Relaxed surfaces of Ni4SbGa3 (R3)

Miller indices refer to the conventional cell with roughly a = 6.7 Å, c = 8.2 Å. A slab's termination, or an adsorbate's site, needn't be the most stable one. Unless it was free, the lattice is the bulk crystal's, which may come from another functional.

A (10-11) slab with H added as an adsorbate (Ga12HNi16Sb4), relaxed in RPBE with the first 18 atoms held:
33
Lattice="4.6767 4.8527 0 -5.0352 4.8527 0 0 0 22.6829" pbc="T T F"
Sb -0.93 3.915 5.864
Sb -1.109 8.768 5.864
Ni 1.571 3.036 6.288
Ni 1.391 7.888 6.288
Ga -3.435 5.555 6.916
Ga 1.421 5.555 6.916
Ni -0.791 1.594 7.112
Ni -0.97 6.446 7.112
Ga 0.632 3.097 8.452
Ni -2.016 4.206 8.508
Ni 2.84 4.206 8.508
Ga 0.453 7.95 8.452
Ga -1.963 6.527 9.346
Ga 2.893 6.527 9.346
Ni 0.661 0.686 9.444
Ni 0.482 5.539 9.444
Ni 1.56 3.078 10.739
Ni 1.38 7.931 10.739
Sb -0.924 4.093 10.983
Sb 3.923 4.086 10.998
Ni -0.754 1.732 11.835
Ga -3.403 5.709 11.791
Ga 1.474 5.679 11.759
Ni -0.932 6.599 11.897
Ni -1.999 4.22 13.269
Ni 2.8 4.218 13.348
Ga 0.49 7.977 13.618
Ga 0.534 3.153 13.718
Ni 0.447 0.656 13.935
Ni 0.36 5.558 13.91
Ga -2.112 6.485 14.18
Ga 2.76 6.563 14.153
H 4.077 4.354 14.464

A (10-11) slab with H added as an adsorbate (Ga12HNi16Sb4), relaxed in RPBE with the first 18 atoms held:
33
Lattice="4.6767 4.8527 0 -5.0352 4.8527 0 0 0 22.6829" pbc="T T F"
Sb -0.93 3.915 5.864
Sb -1.109 8.768 5.864
Ni 1.571 3.036 6.288
Ni 1.391 7.888 6.288
Ga -3.435 5.555 6.916
Ga 1.421 5.555 6.916
Ni -0.791 1.594 7.112
Ni -0.97 6.446 7.112
Ga 0.632 3.097 8.452
Ni -2.016 4.206 8.508
Ni 2.84 4.206 8.508
Ga 0.453 7.95 8.452
Ga -1.963 6.527 9.346
Ga 2.893 6.527 9.346
Ni 0.661 0.686 9.444
Ni 0.482 5.539 9.444
Ni 1.56 3.078 10.739
Ni 1.38 7.931 10.739
Sb -0.918 4.08 10.984
Sb 3.911 4.103 10.978
Ga -3.397 5.715 11.792
Ga 1.433 5.723 11.845
Ni -0.763 1.743 11.945
Ni -0.941 6.588 11.86
Ni -2.066 4.141 13.233
Ni 2.864 4.187 13.299
Ga 0.553 3.243 13.748
Ga 0.327 8.089 13.657
Ni 0.604 0.785 13.981
Ni 0.317 5.644 14.07
Ga -2.032 6.462 14.229
Ga 2.757 6.476 14.225
H -0.533 5.962 15.364

A (10-11) slab with H added as an adsorbate (Ga12HNi16Sb4), relaxed in RPBE with the first 20 atoms held:
33
Lattice="4.6767 4.8527 0 -5.0352 4.8527 0 0 0 22.6829" pbc="T T F"
Ga -1.781 1.722 5.956
Ga -1.96 6.575 5.956
Ni 0.675 0.817 6.168
Ni 0.496 5.669 6.168
Ga 0.647 3.281 6.482
Ga 0.468 8.133 6.482
Ni -1.894 4.265 6.858
Ni 2.962 4.265 6.858
Ni -0.578 1.719 8.231
Ni -0.757 6.571 8.231
Ga -3.296 5.729 8.338
Ga 1.56 5.729 8.338
Sb -0.929 4.075 9.218
Sb 3.927 4.075 9.218
Ni 1.56 3.078 9.444
Ni 1.38 7.931 9.444
Ni 0.661 0.686 10.739
Ni 0.482 5.539 10.739
Ga -1.963 6.527 10.837
Ga 2.893 6.527 10.837
Ga 0.644 3.197 11.697
Ga 0.433 7.992 11.672
Ni -1.828 4.176 11.754
Ni 3.029 4.191 11.752
Ni -0.736 1.648 13.036
Ni -0.916 6.503 13.118
Ga -3.481 5.478 13.151
Ga 1.482 5.544 13.281
Ni 1.733 2.974 13.833
Ni 1.46 7.9 13.817
H -2.251 6.605 14.187
Sb -0.825 3.901 14.324
Sb -0.984 8.895 14.391
